Relaxed surfaces of Nb2B3 (Cmcm)

Miller indices refer to the conventional cell with roughly a = 3.3 Å, b = 19.6 Å, c = 3.1 Å. A slab's termination, or an adsorbate's site, needn't be the most stable one. Unless it was free, the lattice is the bulk crystal's, which may come from another functional.

A (131) slab (30 B and 20 Nb atoms), relaxed in r2SCAN:
50
Lattice="4.5534 0 0 0.947 10.3275 0 0 0 24.4562" pbc="T T F"
B 3.134 1.761 7.484
B 3.015 9.064 7.63
Nb 0.833 2.398 7.68
B 1.914 6.137 7.802
B 2.032 0.429 7.893
Nb 5.271 9.926 7.96
Nb 4.166 7.02 8.134
B 1.886 7.834 8.052
Nb 3.098 4.14 8.251
B 0.808 4.878 8.258
B 0.943 0.982 9.552
B 0.822 8.316 9.696
Nb 3.214 1.678 9.807
B 4.285 5.382 9.846
Nb 3.077 9.167 10.021
Nb 1.998 6.245 10.19
Nb 0.928 3.408 10.342
B 5.36 10.016 10.291
B 4.281 7.092 10.453
B 3.203 4.121 10.604
B 3.329 0.217 11.707
B 3.201 7.563 11.845
Nb 1.043 0.926 11.95
B 2.123 4.64 12.009
Nb 0.926 8.403 12.145
Nb 4.393 5.497 12.311
B 3.195 9.26 12.447
Nb 3.329 2.647 12.506
B 2.118 6.338 12.611
B 1.043 3.356 12.749
B 2.116 9.78 13.852
B 1.038 6.808 14.003
Nb 3.444 0.166 14.114
B 4.512 3.884 14.165
Nb 3.321 7.655 14.266
Nb 2.242 4.734 14.435
Nb 1.158 1.895 14.65
B 1.034 8.518 14.61
B 4.497 5.584 14.761
B 3.429 2.591 14.904
B 4.511 9.022 16.198
Nb 2.221 9.76 16.205
Nb 1.153 6.881 16.322
B 3.433 6.067 16.404
Nb 4.601 3.975 16.496
B 2.34 3.144 16.563
B 3.405 7.763 16.654
Nb 3.539 1.175 16.776
B 2.304 4.837 16.827
B 1.238 1.813 16.972

A (131) slab with B beyond the crystal's formula (58 B and 38 Nb atoms), relaxed in r2SCAN:
96
Lattice="4.5534 0 0 1.8939 20.6549 0 0 0 24.4562" pbc="T T F"
B 4.071 12.1 7.551
B 3.94 19.378 7.618
B 3.004 9.108 7.679
Nb 1.768 12.731 7.723
B 1.9 6.189 7.803
B 2.853 16.428 7.82
Nb 5.254 9.959 8.017
B 2.967 10.785 7.979
B 2.829 18.123 8.021
Nb 6.209 20.143 7.985
B 1.874 7.885 8.089
Nb 5.113 17.312 8.143
B 2.033 0.32 8.154
Nb 3.082 4.271 8.232
Nb 4.14 7.09 8.168
Nb 4.034 14.447 8.309
B 1.743 15.186 8.308
B 0.813 5.009 8.426
B 0.952 1.029 9.326
B 1.881 11.331 9.615
Nb 3.236 1.641 9.731
B 0.814 8.352 9.738
B 1.765 18.618 9.698
B 4.285 5.418 9.842
Nb 4.15 12.02 9.881
B 5.222 15.691 9.873
Nb 4.026 19.44 10.02
Nb 3.072 9.198 10.08
Nb 0.946 3.427 10.228
Nb 1.995 6.289 10.19
Nb 2.935 16.551 10.205
B 6.315 20.318 10.27
B 5.355 10.04 10.358
Nb 1.87 13.734 10.404
B 3.217 4.109 10.532
B 4.276 7.128 10.478
B 5.219 17.396 10.459
B 4.147 14.432 10.658
B 3.329 0.229 11.626
B 4.27 10.549 11.786
B 4.148 17.881 11.843
Nb 1.054 0.913 11.872
B 2.119 4.627 11.939
B 3.198 7.577 11.867
Nb 1.984 11.254 12.031
B 3.069 14.966 12.034
Nb 1.871 18.732 12.115
Nb 0.925 8.414 12.184
Nb 4.394 5.486 12.272
Nb 5.342 15.823 12.341
Nb 3.335 2.646 12.425
B 4.144 19.589 12.422
B 3.2 9.274 12.517
B 2.121 6.323 12.59
Nb 4.265 12.988 12.585
B 3.064 16.675 12.613
B 1.049 3.351 12.671
B 1.99 13.671 12.831
B 3.066 20.124 13.798
B 2.101 9.792 13.925
B 1.043 6.772 13.978
B 1.994 17.159 13.997
Nb 3.449 0.167 14.052
B 4.517 3.861 14.098
Nb 4.373 10.473 14.229
B 5.451 14.237 14.186
Nb 3.324 7.612 14.266
Nb 4.278 18.004 14.252
Nb 2.247 4.703 14.376
Nb 3.186 15.116 14.436
Nb 1.169 1.881 14.575
B 1.033 8.482 14.614
B 1.991 18.865 14.583
B 4.505 5.548 14.719
Nb 2.083 12.259 14.725
B 3.438 2.57 14.841
B 5.448 15.938 14.758
B 4.367 12.872 15.13
B 4.505 8.891 16.03
B 5.47 19.37 16.148
Nb 3.179 20.109 16.147
Nb 2.237 9.63 16.224
Nb 1.179 6.81 16.288
B 3.286 13.58 16.302
Nb 2.1 17.243 16.313
Nb 4.618 3.941 16.439
B 3.445 6.016 16.368
B 4.384 16.432 16.435
B 2.351 3.116 16.477
Nb 5.557 14.413 16.471
B 4.359 18.127 16.637
Nb 3.551 1.17 16.733
B 3.419 7.711 16.653
B 2.315 4.793 16.777
B 3.272 15.177 16.838
B 1.248 1.8 16.905

A (131) slab with B2 beyond the crystal's formula (62 B and 40 Nb atoms), relaxed in r2SCAN:
102
Lattice="4.5534 0 0 1.8939 20.6549 0 0 0 28.7476" pbc="T T F"
B 1.938 12.268 9.072
B 1.958 10.712 9.227
Nb 4.196 11.774 9.576
B 0.84 8.059 9.72
B 0.97 1.033 9.757
Nb 3.219 1.64 9.918
B 5.333 9.735 9.946
B 5.228 15.882 9.944
B 1.798 18.739 9.867
B 4.3 5.213 9.995
Nb 3.103 8.921 10.002
B 4.272 6.883 10.2
Nb 4.048 19.578 10.228
B 6.32 20.388 10.21
Nb 2.002 6.103 10.304
Nb 1.872 13.976 10.307
Nb 2.938 16.74 10.319
B 5.216 17.534 10.278
Nb 0.942 3.31 10.535
B 4.153 14.651 10.488
B 3.201 4.012 10.554
B 4.296 10.476 11.502
Nb 2.014 11.218 11.679
B 3.339 0.269 11.841
B 3.218 7.463 11.815
B 4.168 17.966 11.921
B 3.104 15.038 11.979
Nb 1.052 0.937 12.1
B 2.132 4.566 12.088
Nb 0.928 8.337 12.084
B 3.201 9.217 12.304
Nb 4.283 13.008 12.3
Nb 5.349 15.897 12.338
Nb 1.867 18.806 12.275
Nb 4.395 5.428 12.379
Nb 3.328 2.628 12.644
B 2.121 6.283 12.611
B 2.006 13.726 12.632
B 3.075 16.731 12.635
B 4.157 19.633 12.57
B 1.051 3.331 12.886
B 2.127 9.795 13.688
Nb 4.4 10.505 13.909
B 1.049 6.8 13.97
B 5.474 14.209 14.045
B 2.002 17.157 14.026
B 3.068 20.139 14.003
Nb 3.329 7.652 14.221
Nb 3.438 0.19 14.268
B 4.532 3.88 14.263
Nb 3.197 15.058 14.391
Nb 4.271 17.996 14.357
Nb 2.245 4.747 14.526
B 1.042 8.52 14.484
Nb 2.136 12.21 14.48
B 4.4 12.915 14.745
B 5.466 15.897 14.722
B 1.994 18.846 14.703
Nb 1.174 1.895 14.839
B 4.525 5.6 14.778
B 3.447 2.605 15.059
B 4.523 9.068 15.862
B 3.453 6.116 16.137
Nb 2.246 9.771 16.103
B 4.393 16.323 16.113
B 5.462 19.329 16.115
B 3.311 13.422 16.178
B 2.373 3.182 16.443
Nb 1.179 6.971 16.369
Nb 2.119 17.158 16.41
Nb 3.185 20.046 16.448
Nb 5.601 14.248 16.473
Nb 4.522 11.463 16.648
Nb 4.646 4.063 16.663
B 3.443 7.834 16.659
B 3.3 15.089 16.826
B 4.364 18.016 16.768
B 2.356 4.937 16.932
B 2.235 12.131 16.907
Nb 3.56 1.182 17.069
B 1.278 1.923 17.246
B 2.373 8.388 18.194
Nb 4.633 9.089 18.212
B 3.315 18.404 18.26
Nb 3.572 6.297 18.444
Nb 4.53 16.315 18.428
Nb 5.596 19.079 18.441
B 1.302 5.517 18.548
B 5.701 12.667 18.538
Nb 3.42 13.477 18.52
B 2.252 15.52 18.47
Nb 2.471 3.479 18.746
B 4.794 2.664 18.801
B 1.274 7.187 18.753
Nb 2.355 10.76 18.83
B 2.24 17.173 18.803
B 5.67 14.316 18.881
B 4.734 4.341 19.028
B 4.604 11.366 18.991
Nb 1.378 0.625 19.171
B 3.616 1.687 19.521
B 3.636 0.131 19.675

A (131) slab with B3 beyond the crystal's formula (60 B and 38 Nb atoms), relaxed in r2SCAN:
98
Lattice="4.5534 0 0 1.8939 20.6549 0 0 0 24.4562" pbc="T T F"
B 4.07 12.098 7.517
B 3.975 19.434 7.634
B 3.005 9.094 7.662
Nb 1.77 12.728 7.7
B 1.896 6.171 7.809
B 2.853 16.47 7.806
B 2.967 10.777 7.939
Nb 5.256 9.948 7.997
Nb 6.236 20.211 8.005
B 1.996 0.422 8.059
B 1.874 7.871 8.069
Nb 5.116 17.344 8.137
B 2.835 18.173 8.052
Nb 3.023 4.195 8.239
Nb 4.141 7.078 8.161
B 1.102 1.889 8.293
Nb 4.035 14.474 8.269
B 1.747 15.211 8.267
B 0.784 5.04 8.442
B 1.884 11.329 9.59
B 0.963 0.897 9.656
Nb 3.245 1.641 9.686
B 0.813 8.341 9.732
B 1.776 18.623 9.701
B 4.271 5.395 9.835
Nb 4.149 12.014 9.836
B 5.229 15.704 9.848
Nb 4.035 19.459 10.035
Nb 3.068 9.195 10.067
Nb 0.94 3.393 10.219
Nb 1.992 6.269 10.194
Nb 2.94 16.566 10.192
B 5.352 10.037 10.336
B 6.304 20.309 10.313
Nb 1.87 13.742 10.361
B 3.206 4.105 10.549
B 4.267 7.12 10.477
B 5.225 17.408 10.458
B 4.148 14.453 10.617
B 3.33 0.224 11.681
B 4.267 10.556 11.76
B 4.148 17.883 11.845
Nb 1.059 0.922 11.946
B 3.201 7.576 11.86
B 2.12 4.622 11.95
Nb 1.979 11.259 12
B 3.07 14.968 12.011
Nb 1.875 18.731 12.136
Nb 0.924 8.42 12.183
Nb 4.395 5.48 12.273
Nb 5.337 15.825 12.32
B 4.143 19.587 12.445
Nb 3.34 2.641 12.456
B 3.199 9.278 12.506
Nb 4.26 12.978 12.511
B 2.118 6.325 12.596
B 3.065 16.673 12.611
B 1.052 3.345 12.696
B 1.989 13.677 12.775
B 3.065 20.103 13.839
B 2.113 9.796 13.907
B 1.052 6.781 13.979
B 1.988 17.148 13.999
Nb 3.448 0.158 14.096
B 4.52 3.864 14.121
B 5.462 14.247 14.143
Nb 4.379 10.507 14.237
Nb 3.327 7.631 14.263
Nb 4.273 17.989 14.265
Nb 2.25 4.706 14.389
Nb 3.178 15.096 14.421
Nb 1.169 1.887 14.62
B 1.047 8.506 14.621
B 1.984 18.851 14.608
B 4.506 5.56 14.724
Nb 2.074 12.259 14.77
B 4.356 13.004 14.8
B 5.437 15.932 14.755
B 3.435 2.572 14.866
B 4.534 8.861 16.015
Nb 2.296 9.705 16.218
B 4.217 12.011 16.164
B 5.466 19.345 16.189
Nb 3.177 20.082 16.188
Nb 1.178 6.822 16.295
Nb 2.096 17.211 16.32
B 3.445 6.03 16.387
B 3.323 13.478 16.397
B 4.378 16.382 16.405
B 2.352 3.124 16.517
Nb 4.616 3.953 16.459
Nb 5.53 14.345 16.451
B 3.423 7.73 16.647
B 4.36 18.085 16.651
Nb 3.549 1.173 16.756
B 2.314 4.807 16.795
B 3.238 15.122 16.822
B 1.249 1.802 16.94

A (131) slab with BNb2 beyond the crystal's formula (58 B and 40 Nb atoms), relaxed in r2SCAN:
98
Lattice="4.5534 0 0 1.8939 20.6549 0 0 0 24.4562" pbc="T T F"
B 4.075 12.099 7.53
B 3.941 19.338 7.616
Nb 0.912 2.48 7.724
B 3.014 9.102 7.657
Nb 1.771 12.722 7.714
B 1.92 6.199 7.791
B 2.844 16.41 7.818
Nb 5.267 9.957 8.004
B 2.978 10.777 7.952
B 2.813 18.104 8.033
Nb 6.189 20.129 7.96
B 1.959 0.323 8.076
Nb 4.16 7.072 8.146
B 1.883 7.882 8.078
Nb 5.095 17.291 8.138
B 0.815 4.945 8.244
Nb 3.107 4.256 8.254
Nb 4.035 14.444 8.306
B 1.742 15.167 8.31
B 0.935 0.917 9.471
Nb 3.217 1.632 9.633
B 1.886 11.327 9.61
B 0.825 8.342 9.722
B 1.751 18.607 9.685
B 4.296 5.414 9.851
Nb 4.152 12.009 9.858
B 5.222 15.682 9.878
Nb 4.001 19.45 10.003
Nb 3.075 9.192 10.056
Nb 2.003 6.274 10.191
Nb 2.931 16.545 10.204
Nb 0.935 3.414 10.27
B 5.361 10.033 10.338
B 6.285 20.316 10.26
Nb 1.875 13.728 10.4
B 4.283 7.116 10.464
B 5.214 17.395 10.455
B 3.21 4.138 10.574
B 4.15 14.429 10.657
B 3.316 0.227 11.64
B 4.272 10.549 11.758
B 4.144 17.88 11.842
Nb 1.043 0.93 11.872
B 3.202 7.567 11.859
B 2.127 4.641 11.974
Nb 1.987 11.257 12.015
B 3.074 14.96 12.043
Nb 1.869 18.735 12.112
Nb 0.922 8.409 12.17
Nb 4.397 5.492 12.287
Nb 5.344 15.82 12.344
Nb 3.332 2.644 12.441
B 4.139 19.595 12.413
B 3.192 9.26 12.482
B 2.117 6.333 12.598
Nb 4.276 12.97 12.584
B 3.069 16.675 12.615
B 1.047 3.351 12.699
B 2.003 13.674 12.817
B 3.063 20.126 13.799
B 2.109 9.762 13.882
B 1.036 6.784 13.992
B 1.999 17.161 14.002
Nb 3.444 0.173 14.056
B 4.512 3.867 14.118
Nb 4.384 10.487 14.186
B 5.482 14.239 14.196
Nb 3.316 7.626 14.265
Nb 4.282 18.01 14.252
Nb 2.244 4.709 14.401
Nb 3.212 15.105 14.453
Nb 1.167 1.891 14.598
B 1.023 8.487 14.605
B 1.99 18.873 14.578
B 4.494 5.558 14.734
B 3.433 2.573 14.847
Nb 2.102 12.268 14.823
B 5.462 15.949 14.771
B 4.384 12.984 14.985
B 5.471 19.389 16.147
B 4.504 8.956 16.212
Nb 2.212 9.645 16.202
Nb 3.178 20.112 16.15
Nb 1.159 6.829 16.31
Nb 2.118 17.265 16.319
B 3.436 6.018 16.378
B 3.359 13.577 16.38
B 4.4 16.452 16.424
B 2.341 3.123 16.504
Nb 4.606 3.943 16.453
Nb 5.577 14.427 16.497
B 4.369 18.145 16.638
Nb 3.548 1.179 16.742
B 3.399 7.702 16.665
Nb 4.407 11.421 16.733
B 2.305 4.799 16.799
B 3.272 15.218 16.841
B 1.244 1.802 16.926

A (131) slab with B beyond the crystal's formula (34 B and 22 Nb atoms), relaxed in r2SCAN:
56
Lattice="4.5534 0 0 0.947 10.3275 0 0 0 26.2865" pbc="T T F"
B 2.986 9.106 7.506
B 1.902 6.151 7.666
B 1.877 7.848 7.894
Nb 5.254 9.861 7.878
Nb 4.147 7.053 8.022
B 2.024 0.37 8.057
Nb 3.083 4.231 8.117
B 0.811 4.979 8.303
B 0.942 1.052 9.244
Nb 3.223 1.661 9.642
B 0.812 8.328 9.582
B 4.28 5.399 9.714
Nb 3.071 9.15 9.913
Nb 0.938 3.423 10.142
Nb 1.995 6.264 10.056
B 5.365 10.019 10.173
B 4.272 7.103 10.331
B 3.211 4.1 10.424
B 3.322 0.239 11.528
B 3.197 7.568 11.716
Nb 1.049 0.92 11.783
B 2.118 4.63 11.822
Nb 0.916 8.411 12.011
Nb 4.388 5.491 12.152
Nb 3.329 2.664 12.342
B 3.195 9.273 12.319
B 2.12 6.342 12.46
B 1.05 3.349 12.577
B 2.12 9.801 13.709
B 1.05 6.808 13.826
Nb 3.447 0.159 13.944
B 4.528 3.877 13.968
Nb 3.335 7.659 14.135
Nb 2.254 4.739 14.276
Nb 1.174 1.902 14.503
B 1.052 8.52 14.465
B 4.526 5.582 14.57
B 3.454 2.583 14.759
B 4.512 9.05 15.862
B 3.451 6.048 15.956
B 2.358 3.131 16.114
Nb 2.232 9.727 16.145
Nb 1.175 6.886 16.231
Nb 4.652 4 16.374
Nb 3.554 1.161 16.645
B 3.444 7.751 16.572
B 2.358 4.822 16.704
B 1.281 1.77 17.042
B 2.359 8.171 17.983
B 4.752 2.453 18.23
Nb 4.64 8.919 18.169
Nb 3.576 6.097 18.264
Nb 2.469 3.289 18.408
B 1.293 5.302 18.393
B 1.268 6.999 18.621
B 4.737 4.044 18.781

A (131) slab with BNb2 beyond the crystal's formula (58 B and 40 Nb atoms), relaxed in r2SCAN:
98
Lattice="4.5534 0 0 1.8939 20.6549 0 0 0 24.4562" pbc="T T F"
B 3.146 1.784 7.481
B 4.072 12.087 7.506
B 3.01 9.069 7.636
Nb 0.854 2.408 7.666
Nb 1.77 12.722 7.697
B 1.915 6.145 7.798
B 2.85 16.446 7.831
B 2.972 10.757 7.918
Nb 5.264 9.929 7.971
Nb 6.215 20.33 7.954
B 2.068 0.519 8.099
Nb 4.164 7.031 8.137
B 1.883 7.84 8.059
B 1.746 15.168 8.238
Nb 5.105 17.225 8.172
Nb 3.112 4.165 8.251
B 0.815 4.892 8.269
Nb 4.042 14.445 8.289
B 2.766 18.088 8.258
B 0.97 0.986 9.528
B 1.883 11.31 9.564
B 1.732 18.643 9.632
B 0.821 8.32 9.7
Nb 3.237 1.706 9.804
Nb 4.151 12 9.829
B 4.294 5.397 9.85
B 5.217 15.701 9.89
Nb 3.993 19.479 9.889
Nb 3.072 9.167 10.025
Nb 2.002 6.254 10.186
Nb 2.929 16.561 10.222
Nb 0.938 3.428 10.335
B 5.355 10.016 10.301
B 6.302 20.341 10.256
Nb 1.861 13.722 10.386
B 4.283 7.1 10.457
B 5.215 17.409 10.465
B 3.215 4.132 10.599
B 4.136 14.438 10.647
B 3.338 0.215 11.661
B 4.265 10.543 11.718
B 3.201 7.563 11.849
B 4.141 17.897 11.823
Nb 1.057 0.924 11.911
B 2.13 4.644 12.004
Nb 1.979 11.248 11.956
Nb 0.922 8.401 12.15
B 3.062 14.962 12.064
Nb 1.876 18.736 12.121
Nb 4.397 5.499 12.306
Nb 5.337 15.819 12.335
B 4.151 19.593 12.392
Nb 3.34 2.653 12.501
B 3.189 9.256 12.453
Nb 4.262 12.976 12.545
B 2.118 6.338 12.607
B 3.072 16.658 12.633
B 1.053 3.358 12.738
B 1.981 13.686 12.795
B 3.077 20.117 13.809
B 2.104 9.768 13.857
B 1.036 6.801 14
B 1.998 17.146 13.991
Nb 3.458 0.178 14.071
Nb 4.381 10.472 14.121
B 4.517 3.884 14.155
B 5.464 14.215 14.201
Nb 4.283 17.994 14.235
Nb 3.317 7.646 14.27
Nb 2.247 4.734 14.431
Nb 1.168 1.9 14.628
B 1.025 8.503 14.606
Nb 3.219 15.076 14.568
B 1.996 18.855 14.566
Nb 2.082 12.195 14.653
B 4.498 5.58 14.757
B 5.481 15.912 14.824
B 3.436 2.59 14.892
B 4.349 12.915 14.928
B 4.503 9.009 16.187
Nb 2.207 9.735 16.205
B 4.447 16.468 16.198
B 5.467 19.387 16.218
Nb 3.171 20.111 16.167
Nb 1.155 6.87 16.32
Nb 2.108 17.33 16.284
B 3.436 6.06 16.398
B 3.251 13.381 16.357
B 2.347 3.144 16.539
Nb 4.609 3.972 16.485
Nb 5.552 14.225 16.503
B 4.363 18.11 16.625
B 3.404 7.755 16.658
Nb 3.549 1.179 16.759
B 2.309 4.832 16.82
Nb 4.465 11.492 16.791
B 1.247 1.814 16.951
B 2.172 12.116 16.975

A (131) slab with B2Nb2 beyond the crystal's formula (62 B and 42 Nb atoms), relaxed in r2SCAN:
104
Lattice="4.5534 0 0 1.8939 20.6549 0 0 0 27.84" pbc="T T F"
Nb 4.08 1.132 7.64
B 1.82 1.829 7.815
B 0.764 2.69 8.867
B 1.667 12.842 9.196
B 6.037 20.156 9.206
Nb 3.036 3.125 9.34
B 5.162 9.828 9.338
Nb 3.918 13.474 9.388
B 4.062 6.912 9.491
B 4.984 17.205 9.505
Nb 1.87 0.314 9.601
B 5.12 11.515 9.615
Nb 2.857 10.684 9.671
Nb 1.755 7.795 9.833
B 4.031 8.603 9.751
Nb 2.693 18.056 9.838
B 4.948 18.889 9.845
B 4.154 1.156 9.897
Nb 0.695 4.939 9.918
B 3.884 15.938 9.934
B 2.967 5.655 9.985
Nb 1.625 15.211 9.964
B 3.084 1.715 11.22
B 4.031 12.069 11.266
Nb 0.817 2.425 11.449
B 2.967 9.079 11.401
B 3.901 19.376 11.383
B 1.89 6.146 11.536
Nb 1.745 12.757 11.518
B 2.816 16.45 11.551
Nb 5.223 9.929 11.731
Nb 6.157 20.218 11.677
Nb 4.149 7.01 11.88
Nb 5.084 17.321 11.891
B 1.994 0.423 11.978
Nb 3.084 4.18 12.024
B 2.952 10.774 12.004
Nb 4.013 14.48 12.065
B 1.876 7.855 12.151
B 2.814 18.154 12.153
B 0.808 4.879 12.273
B 1.735 15.189 12.319
B 0.928 0.973 13.363
B 1.864 11.298 13.42
B 0.796 8.314 13.544
B 1.743 18.636 13.536
Nb 3.205 1.672 13.606
B 4.278 5.392 13.685
Nb 4.134 12.005 13.668
B 5.217 15.711 13.72
Nb 3.073 9.157 13.85
Nb 4.019 19.482 13.828
Nb 1.991 6.244 13.99
Nb 2.939 16.574 14.012
B 6.294 20.345 14.12
Nb 0.93 3.397 14.172
B 5.34 10.01 14.155
Nb 1.859 13.73 14.234
B 4.268 7.088 14.296
B 5.215 17.421 14.304
B 3.2 4.103 14.42
B 4.136 14.428 14.477
B 3.329 0.213 15.521
B 4.255 10.522 15.567
B 3.188 7.547 15.689
B 4.144 17.902 15.687
Nb 1.051 0.921 15.775
B 2.112 4.627 15.836
Nb 1.98 11.221 15.816
B 3.07 14.979 15.862
Nb 1.874 18.735 15.949
Nb 0.914 8.392 15.96
Nb 4.395 5.472 16.109
Nb 5.354 15.839 16.163
Nb 3.319 2.644 16.322
B 3.174 9.256 16.304
B 4.142 19.607 16.289
B 2.097 6.322 16.439
Nb 4.247 12.976 16.391
B 3.056 16.68 16.457
B 1.032 3.332 16.575
B 1.98 13.686 16.62
Nb 3.439 0.191 17.876
B 2.096 9.747 17.855
Nb 4.368 10.463 17.922
B 5.464 14.246 17.943
B 3.073 20.118 17.906
Nb 3.308 7.606 18.007
B 2.01 17.167 17.995
Nb 4.265 18 18.002
B 1.033 6.798 18.089
B 4.497 3.887 18.225
Nb 2.207 4.717 18.169
Nb 3.194 15.087 18.24
B 1.002 8.489 18.349
B 1.974 18.851 18.335
Nb 1.145 1.927 18.452
B 4.456 5.573 18.502
Nb 2.028 12.276 18.5
B 3.396 2.56 18.644
B 5.474 15.901 18.634
B 4.3 12.711 18.973
B 3.244 13.573 20.025
Nb 5.537 14.27 20.2
